Relaxed structures: Fm-3m Al(111) on Fm-3m SrF2(111)

9 cells of Al(111) on 4 of SrF2(111), with [01-1] along [10-1]; the film is strained by −3.2% and −3.2% in the plane and +2.6% along its normal. The learned potential PET-MAD placed the film on the substrate, for up to three pairs of terminations. DFT then relaxed up to 6 Å on each side of the interface, with the rest of the substrate held and the rest of the film rigid, and the same atoms of each slab alone.

The interface (Al54F48Sr24), relaxed in r2SCAN+rVV10:
126
Lattice="8.1655 0 0 -4.0827 7.0715 0 0 0 46.08" pbc="T T F"
F 0.004 0.002 6.689
F 4.087 0.002 6.689
F -2.037 3.538 6.689
F 2.046 3.538 6.689
Sr 2.043 1.178 7.504
Sr 6.126 1.178 7.504
Sr 0.002 4.714 7.504
Sr 4.085 4.714 7.504
F 0.004 2.357 8.343
F 4.087 2.357 8.343
F -2.038 5.893 8.343
F 2.045 5.893 8.343
F 2.043 1.18 9.981
F 6.125 1.18 9.981
F 0.001 4.716 9.981
F 4.084 4.716 9.981
Sr -0.002 2.357 10.82
Sr 4.081 2.357 10.82
Sr -2.044 5.893 10.82
Sr 2.039 5.893 10.82
F 0 0 11.657
F 4.083 0 11.657
F -2.041 3.536 11.657
F 2.041 3.536 11.657
F 0 2.357 13.324
F 4.083 2.357 13.324
F -2.041 5.893 13.324
F 2.041 5.893 13.324
Sr 0 0 14.157
Sr 4.083 0 14.157
Sr -2.041 3.536 14.157
Sr 2.041 3.536 14.157
F 2.041 1.179 14.991
F 6.124 1.179 14.991
F 0 4.714 14.991
F 4.083 4.714 14.991
F 0 0 16.657
F 4.083 0 16.657
F -2.041 3.536 16.657
F 2.041 3.536 16.657
Sr 2.041 1.179 17.491
Sr 6.124 1.179 17.491
Sr 0 4.714 17.491
Sr 4.083 4.714 17.491
F 0 2.357 18.324
F 4.083 2.357 18.324
F -2.041 5.893 18.324
F 2.041 5.893 18.324
F 2.041 1.179 19.991
F 6.124 1.179 19.991
F 0 4.714 19.991
F 4.083 4.714 19.991
Sr -0.001 2.339 20.826
Sr 4.082 2.358 20.798
Sr -2.059 5.904 20.827
Sr 2.057 5.904 20.826
F -0.001 0.002 21.646
F -2.027 3.547 21.643
F 2.024 3.547 21.64
F -0.002 7.056 21.644
F 4.077 2.363 23.243
F -0.005 2.209 23.35
F -2.179 5.976 23.353
F 2.169 5.976 23.351
Sr -2.017 3.559 24.085
Sr 2.007 3.559 24.08
Sr -0.005 7.044 24.086
Sr 8.16 0.007 24.353
F -0.005 4.72 24.366
F 2.215 1.292 25.092
F 5.933 1.294 25.089
F 4.075 4.515 25.091
Al 2.654 1.571 26.996
Al 5.479 1.559 26.998
Al 4.056 4 26.995
Al -1.404 3.913 27.638
Al 1.386 3.924 27.633
Al 0 6.343 27.639
Al -0.01 1.588 27.681
Al -2.728 6.298 27.695
Al 2.711 6.3 27.681
Al 4.145 2.335 29.718
Al -1.317 2.331 30.026
Al 1.448 2.326 29.988
Al -2.666 4.674 30.037
Al 0.068 4.689 30.027
Al 2.803 4.673 29.988
Al -4.023 7.05 30.039
Al -1.286 7.064 30.036
Al 1.417 7.067 30.025
Al 1.49 0.725 32.361
Al 4.212 0.725 32.361
Al 6.934 0.725 32.361
Al 0.129 3.082 32.361
Al 2.851 3.082 32.361
Al 5.573 3.082 32.361
Al -1.232 5.44 32.361
Al 1.49 5.44 32.361
Al 4.212 5.44 32.361
Al 0.129 1.511 34.718
Al 2.851 1.511 34.718
Al 5.573 1.511 34.718
Al -1.232 3.868 34.718
Al 1.49 3.868 34.718
Al 4.212 3.868 34.718
Al -2.593 6.225 34.718
Al 0.129 6.225 34.718
Al 2.851 6.225 34.718
Al -1.227 2.296 37.077
Al 1.495 2.296 37.077
Al 4.217 2.296 37.077
Al -2.588 4.653 37.077
Al 0.134 4.653 37.077
Al 2.856 4.653 37.077
Al -3.949 7.01 37.077
Al -1.227 7.01 37.077
Al 1.495 7.01 37.077
Al 1.497 0.719 39.45
Al 4.219 0.719 39.45
Al 6.94 0.719 39.45
Al 0.136 3.077 39.45
Al 2.858 3.077 39.45
Al 5.58 3.077 39.45
Al -1.225 5.434 39.45
Al 1.497 5.434 39.45
Al 4.219 5.434 39.45

The strained slab of Fm-3m Al(111) alone (Al54), relaxed in r2SCAN+rVV10:
54
Lattice="8.1655 0 0 -4.0827 7.0715 0 0 0 25.6" pbc="T T F"
Al -0.109 1.666 6.831
Al 2.613 1.666 6.83
Al 5.335 1.666 6.83
Al -1.469 4.023 6.83
Al 1.252 4.023 6.83
Al 3.974 4.023 6.83
Al -2.83 6.38 6.831
Al -0.109 6.38 6.83
Al 2.613 6.38 6.83
Al 2.673 0.062 9.268
Al 5.395 0.062 9.268
Al 8.116 0.062 9.268
Al 1.312 2.419 9.268
Al 4.034 2.419 9.268
Al 6.755 2.419 9.268
Al -0.049 4.776 9.268
Al 2.673 4.776 9.268
Al 5.395 4.776 9.268
Al 1.368 0.817 11.618
Al 4.09 0.817 11.618
Al 6.811 0.817 11.618
Al 0.007 3.174 11.618
Al 2.729 3.174 11.618
Al 5.451 3.174 11.618
Al -1.354 5.531 11.618
Al 1.368 5.531 11.618
Al 4.09 5.531 11.618
Al 0.007 1.603 13.975
Al 2.729 1.603 13.975
Al 5.451 1.603 13.975
Al -1.354 3.96 13.975
Al 1.368 3.96 13.975
Al 4.09 3.96 13.975
Al -2.715 6.317 13.975
Al 0.007 6.317 13.975
Al 2.729 6.317 13.975
Al 0.012 0.03 16.334
Al 2.733 0.03 16.334
Al 5.455 0.03 16.334
Al -1.349 2.388 16.334
Al 1.372 2.388 16.334
Al 4.094 2.388 16.334
Al -2.71 4.745 16.334
Al 0.012 4.745 16.334
Al 2.733 4.745 16.334
Al 1.374 0.811 18.707
Al 4.096 0.811 18.707
Al 6.818 0.811 18.707
Al 0.013 3.168 18.707
Al 2.735 3.168 18.707
Al 5.457 3.168 18.707
Al -1.347 5.526 18.707
Al 1.374 5.526 18.707
Al 4.096 5.526 18.707
